Relaxed structures: Pm-3m TaIr3(100) on P63/mmc GaSe(0001)

5 cells of TaIr3(100) on 6 of GaSe(0001), with [010] along [11-20]; the film is strained by +0.5% and −3.3% in the plane and +1.2% along its normal. The learned potential PET-MAD placed the film on the substrate, for up to three pairs of terminations. DFT then relaxed up to 6 Å on each side of the interface, with the rest of the substrate held and the rest of the film rigid, and the same atoms of each slab alone.

The interface (36 Ga, 45 Ir, 36 Se and 15 Ta atoms), relaxed in r2SCAN+rVV10:
132
Lattice="3.7575 0 0 0 19.5245 0 0 0 46.08" pbc="T T F"
Se 3.757 2.173 6.6
Se 1.878 5.427 6.6
Se 3.757 8.681 6.6
Se 1.878 11.935 6.6
Se 3.757 15.189 6.6
Se 1.878 18.443 6.6
Ga 1.877 1.087 7.764
Ga 3.755 4.341 7.764
Ga 1.877 7.596 7.764
Ga 3.755 10.85 7.764
Ga 1.877 14.104 7.764
Ga 3.755 17.358 7.764
Ga 1.88 1.085 10.204
Ga 0.001 4.339 10.204
Ga 1.88 7.593 10.204
Ga 0.001 10.847 10.204
Ga 1.88 14.101 10.204
Ga 0.001 17.355 10.204
Se 0 2.169 11.366
Se 1.879 5.423 11.366
Se 0 8.678 11.366
Se 1.879 11.932 11.366
Se 0 15.186 11.366
Se 1.879 18.44 11.366
Se 1.879 1.085 14.625
Se 0 4.339 14.625
Se 1.879 7.593 14.625
Se 0 10.847 14.625
Se 1.879 14.101 14.625
Se 0 17.355 14.625
Ga 0 2.169 15.785
Ga 1.879 5.423 15.785
Ga 0 8.678 15.785
Ga 1.879 11.932 15.785
Ga 0 15.186 15.785
Ga 1.879 18.44 15.785
Ga 0 2.169 18.218
Ga 1.879 5.423 18.218
Ga 0 8.678 18.218
Ga 1.879 11.932 18.218
Ga 0 15.186 18.218
Ga 1.879 18.44 18.218
Se 1.879 1.085 19.378
Se 0 4.339 19.378
Se 1.879 7.593 19.378
Se 0 10.847 19.378
Se 1.879 14.101 19.378
Se 0 17.355 19.378
Se 0 2.169 22.637
Se 1.879 5.423 22.637
Se 0 8.678 22.637
Se 1.879 11.932 22.637
Se 0 15.186 22.637
Se 1.879 18.44 22.637
Ga 1.882 1.094 23.782
Ga 3.749 4.349 23.809
Ga 1.895 7.588 23.786
Ga 3.745 10.847 23.796
Ga 1.884 14.096 23.803
Ga 0.004 17.351 23.781
Ga 1.884 1.116 26.212
Ga 1.946 7.548 26.225
Ga 0.016 10.887 26.249
Ga 0.042 17.324 26.217
Ga 0.041 4.328 26.275
Ga 1.85 14.106 26.265
Se 0.114 8.675 27.392
Se 1.953 18.452 27.379
Se 3.72 2.14 27.502
Se 1.833 11.93 27.546
Se 3.734 15.203 27.51
Se 1.927 5.424 27.557
Ir 0.764 0.885 29.814
Ir 2.658 2.82 29.831
Ir 0.758 4.776 29.816
Ir 2.637 6.739 29.815
Ir 0.759 8.687 29.787
Ir 2.627 10.628 29.818
Ir 0.759 12.595 29.817
Ir 2.672 14.546 29.828
Ir 0.778 16.475 29.813
Ir 2.61 18.449 29.79
Ta 0.77 2.812 31.631
Ta 0.763 6.722 31.623
Ta 0.762 10.646 31.624
Ta 0.773 14.556 31.633
Ta 0.754 18.447 31.61
Ir 2.638 0.86 31.726
Ir 2.661 4.768 31.72
Ir 2.617 8.683 31.698
Ir 2.662 12.6 31.718
Ir 2.639 16.509 31.724
Ir 0.764 0.874 33.687
Ir 2.641 2.826 33.682
Ir 0.766 4.783 33.682
Ir 2.643 6.732 33.68
Ir 0.76 8.684 33.684
Ir 2.644 10.636 33.681
Ir 0.768 12.585 33.683
Ir 2.643 14.543 33.683
Ir 0.765 16.494 33.686
Ir 2.646 18.447 33.682
Ir 2.643 0.875 35.639
Ta 0.766 2.827 35.598
Ir 2.643 4.779 35.639
Ta 0.766 6.732 35.598
Ir 2.643 8.684 35.639
Ta 0.766 10.637 35.598
Ir 2.643 12.589 35.639
Ta 0.766 14.542 35.598
Ir 2.643 16.494 35.639
Ta 0.766 18.447 35.598
Ir 0.767 0.872 37.616
Ir 2.646 2.828 37.608
Ir 0.767 4.777 37.616
Ir 2.646 6.733 37.608
Ir 0.767 8.682 37.616
Ir 2.646 10.637 37.608
Ir 0.767 12.587 37.616
Ir 2.646 14.542 37.608
Ir 0.767 16.491 37.616
Ir 2.646 18.447 37.608
Ir 2.646 0.871 39.526
Ta 0.77 2.825 39.538
Ir 2.646 4.776 39.526
Ta 0.77 6.73 39.538
Ir 2.646 8.681 39.526
Ta 0.77 10.635 39.538
Ir 2.646 12.586 39.526
Ta 0.77 14.54 39.538
Ir 2.646 16.491 39.526
Ta 0.77 18.445 39.538

The strained slab of Pm-3m TaIr3(100) alone (45 Ir and 15 Ta atoms), relaxed in r2SCAN+rVV10:
60
Lattice="3.7575 0 0 0 19.5245 0 0 0 23.04" pbc="T T F"
Ir 0.785 0.881 6.655
Ir 2.663 2.833 6.667
Ir 0.785 4.786 6.655
Ir 2.663 6.738 6.667
Ir 0.785 8.691 6.655
Ir 2.663 10.643 6.667
Ir 0.785 12.596 6.655
Ir 2.663 14.548 6.667
Ir 0.785 16.5 6.655
Ir 2.663 18.453 6.667
Ta 0.785 2.833 8.459
Ta 0.785 6.738 8.458
Ta 0.785 10.643 8.459
Ta 0.785 14.548 8.459
Ta 0.785 18.453 8.459
Ir 2.663 0.881 8.559
Ir 2.663 4.786 8.559
Ir 2.663 8.691 8.559
Ir 2.663 12.596 8.559
Ir 2.663 16.5 8.559
Ir 0.785 0.881 10.511
Ir 2.663 2.833 10.514
Ir 0.785 4.786 10.511
Ir 2.663 6.738 10.514
Ir 0.785 8.691 10.511
Ir 2.663 10.643 10.514
Ir 0.785 12.595 10.511
Ir 2.663 14.548 10.514
Ir 0.785 16.5 10.511
Ir 2.663 18.453 10.514
Ta 0.785 2.833 12.435
Ta 0.785 6.738 12.435
Ta 0.785 10.643 12.435
Ta 0.785 14.548 12.435
Ta 0.785 18.453 12.435
Ir 2.663 0.881 12.476
Ir 2.663 4.786 12.476
Ir 2.663 8.691 12.476
Ir 2.663 12.596 12.476
Ir 2.663 16.501 12.476
Ir 2.666 2.834 14.445
Ir 2.666 6.739 14.445
Ir 2.666 10.644 14.445
Ir 2.666 14.549 14.445
Ir 2.666 18.454 14.445
Ir 0.787 0.878 14.453
Ir 0.787 4.783 14.453
Ir 0.787 8.688 14.453
Ir 0.787 12.593 14.453
Ir 0.787 16.498 14.453
Ir 2.665 0.878 16.363
Ta 0.789 2.832 16.375
Ir 2.665 4.782 16.363
Ta 0.789 6.737 16.375
Ir 2.665 8.687 16.363
Ta 0.789 10.642 16.375
Ir 2.665 12.592 16.363
Ta 0.789 14.546 16.375
Ir 2.665 16.497 16.363
Ta 0.789 18.451 16.375

The interface (36 Ga, 45 Ir, 36 Se and 15 Ta atoms), relaxed in r2SCAN+rVV10:
132
Lattice="3.7575 0 0 0 19.5245 0 0 0 46.08" pbc="T T F"
Se 3.757 2.173 6.533
Se 1.878 5.427 6.533
Se 3.757 8.681 6.533
Se 1.878 11.935 6.533
Se 3.757 15.189 6.533
Se 1.878 18.443 6.533
Ga 1.877 1.087 7.696
Ga 3.755 4.341 7.696
Ga 1.877 7.596 7.696
Ga 3.755 10.85 7.696
Ga 1.877 14.104 7.696
Ga 3.755 17.358 7.696
Ga 1.88 1.085 10.137
Ga 0.001 4.339 10.137
Ga 1.88 7.593 10.137
Ga 0.001 10.847 10.137
Ga 1.88 14.101 10.137
Ga 0.001 17.355 10.137
Se 0 2.169 11.298
Se 1.879 5.423 11.298
Se 0 8.678 11.298
Se 1.879 11.932 11.298
Se 0 15.186 11.298
Se 1.879 18.44 11.298
Se 1.879 1.085 14.557
Se 0 4.339 14.557
Se 1.879 7.593 14.557
Se 0 10.847 14.557
Se 1.879 14.101 14.557
Se 0 17.355 14.557
Ga 0 2.169 15.717
Ga 1.879 5.423 15.717
Ga 0 8.678 15.717
Ga 1.879 11.932 15.717
Ga 0 15.186 15.717
Ga 1.879 18.44 15.717
Ga 0 2.169 18.15
Ga 1.879 5.423 18.15
Ga 0 8.678 18.15
Ga 1.879 11.932 18.15
Ga 0 15.186 18.15
Ga 1.879 18.44 18.15
Se 1.879 1.085 19.31
Se 0 4.339 19.31
Se 1.879 7.593 19.31
Se 0 10.847 19.31
Se 1.879 14.101 19.31
Se 0 17.355 19.31
Se 0 2.169 22.569
Se 1.879 5.423 22.569
Se 0 8.678 22.569
Se 1.879 11.932 22.569
Se 0 15.186 22.569
Se 1.879 18.44 22.569
Ga 1.864 1.047 23.701
Ga 0.003 4.339 23.677
Ga 3.747 10.846 23.746
Ga 1.86 14.096 23.683
Ga 1.876 7.6 23.759
Ga 0.047 17.411 23.855
Ga 2.628 16.731 25.992
Ga 1.699 0.884 26.128
Ga 3.639 4.305 26.099
Ga 1.764 14.269 26.09
Ga 2.302 7.437 26.229
Ga 0.184 10.838 26.243
Se 3.563 2.113 27.151
Se 1.998 12.018 27.423
Se 1.798 5.177 27.518
Se 0.475 8.581 27.541
Se 1.491 18.533 27.731
Se 0.245 15.25 27.753
Ta 3.302 2.262 29.785
Ir 1.39 4.23 29.811
Ir 1.366 8.154 29.836
Ir 1.406 12.032 29.803
Ta 3.283 17.924 29.797
Ir 1.41 0.357 29.873
Ta 3.247 6.204 29.882
Ta 3.256 10.093 29.877
Ta 3.27 13.99 29.888
Ir 1.39 15.948 29.874
Ir 1.399 2.287 31.742
Ir 3.273 4.246 31.74
Ir 1.382 6.195 31.742
Ir 3.28 0.311 31.759
Ir 3.245 8.15 31.756
Ir 1.38 10.097 31.76
Ir 3.275 12.029 31.763
Ir 1.381 13.988 31.766
Ir 3.262 15.952 31.758
Ir 1.398 17.892 31.759
Ir 1.393 0.332 33.741
Ir 1.389 4.236 33.737
Ir 1.379 8.138 33.746
Ir 1.391 12.045 33.747
Ir 1.387 15.949 33.748
Ta 3.271 2.282 33.769
Ta 3.262 6.18 33.784
Ta 3.263 10.093 33.793
Ta 3.267 14 33.787
Ta 3.268 17.905 33.777
Ir 3.266 0.329 35.71
Ir 1.387 2.283 35.7
Ir 3.266 4.234 35.71
Ir 1.387 6.188 35.7
Ir 3.266 8.139 35.71
Ir 1.387 10.093 35.7
Ir 3.266 12.044 35.71
Ir 1.387 13.998 35.7
Ir 3.266 15.949 35.71
Ir 1.387 17.903 35.7
Ir 1.388 0.33 37.693
Ta 3.267 2.283 37.727
Ir 1.388 4.235 37.693
Ta 3.267 6.188 37.727
Ir 1.388 8.14 37.693
Ta 3.267 10.093 37.727
Ir 1.388 12.045 37.693
Ta 3.267 13.998 37.727
Ir 1.388 15.95 37.693
Ta 3.267 17.903 37.727
Ir 1.391 2.282 39.543
Ir 1.391 6.187 39.543
Ir 1.391 10.092 39.543
Ir 1.391 13.996 39.543
Ir 1.391 17.901 39.543
Ir 3.269 0.331 39.558
Ir 3.269 4.235 39.558
Ir 3.269 8.14 39.558
Ir 3.269 12.045 39.558
Ir 3.269 15.95 39.558

The strained slab of Pm-3m TaIr3(100) alone (45 Ir and 15 Ta atoms), relaxed in r2SCAN+rVV10:
60
Lattice="3.7575 0 0 0 19.5245 0 0 0 23.04" pbc="T T F"
Ir 1.277 0.267 6.688
Ta 3.156 2.22 6.659
Ir 1.277 4.172 6.688
Ta 3.155 6.125 6.659
Ir 1.277 8.077 6.688
Ta 3.156 10.03 6.659
Ir 1.277 11.982 6.688
Ta 3.156 13.934 6.659
Ir 1.277 15.887 6.688
Ta 3.156 17.839 6.659
Ir 3.155 0.267 8.579
Ir 1.277 2.22 8.596
Ir 3.155 4.172 8.579
Ir 1.277 6.125 8.596
Ir 3.155 8.077 8.579
Ir 1.277 10.029 8.596
Ir 3.155 11.982 8.579
Ir 1.277 13.934 8.596
Ir 3.155 15.886 8.579
Ir 1.277 17.839 8.596
Ir 1.277 0.267 10.57
Ta 3.155 2.22 10.582
Ir 1.277 4.172 10.57
Ta 3.155 6.124 10.582
Ir 1.277 8.077 10.57
Ta 3.155 10.029 10.582
Ir 1.277 11.982 10.57
Ta 3.155 13.934 10.582
Ir 1.277 15.887 10.57
Ta 3.155 17.839 10.582
Ir 3.155 0.266 12.525
Ir 1.276 2.22 12.514
Ir 3.155 4.171 12.525
Ir 1.276 6.125 12.514
Ir 3.155 8.076 12.525
Ir 1.276 10.03 12.514
Ir 3.155 11.981 12.525
Ir 1.276 13.935 12.514
Ir 3.155 15.886 12.525
Ir 1.276 17.84 12.514
Ir 1.277 0.267 14.507
Ta 3.156 2.22 14.541
Ir 1.277 4.172 14.507
Ta 3.156 6.125 14.541
Ir 1.277 8.077 14.507
Ta 3.156 10.03 14.541
Ir 1.277 11.982 14.507
Ta 3.156 13.935 14.541
Ir 1.277 15.887 14.507
Ta 3.156 17.84 14.541
Ir 3.158 0.268 16.372
Ir 1.28 2.219 16.358
Ir 3.158 4.172 16.372
Ir 1.28 6.124 16.358
Ir 3.158 8.077 16.372
Ir 1.28 10.029 16.358
Ir 3.158 11.982 16.372
Ir 1.28 13.934 16.358
Ir 3.158 15.887 16.372
Ir 1.28 17.838 16.358
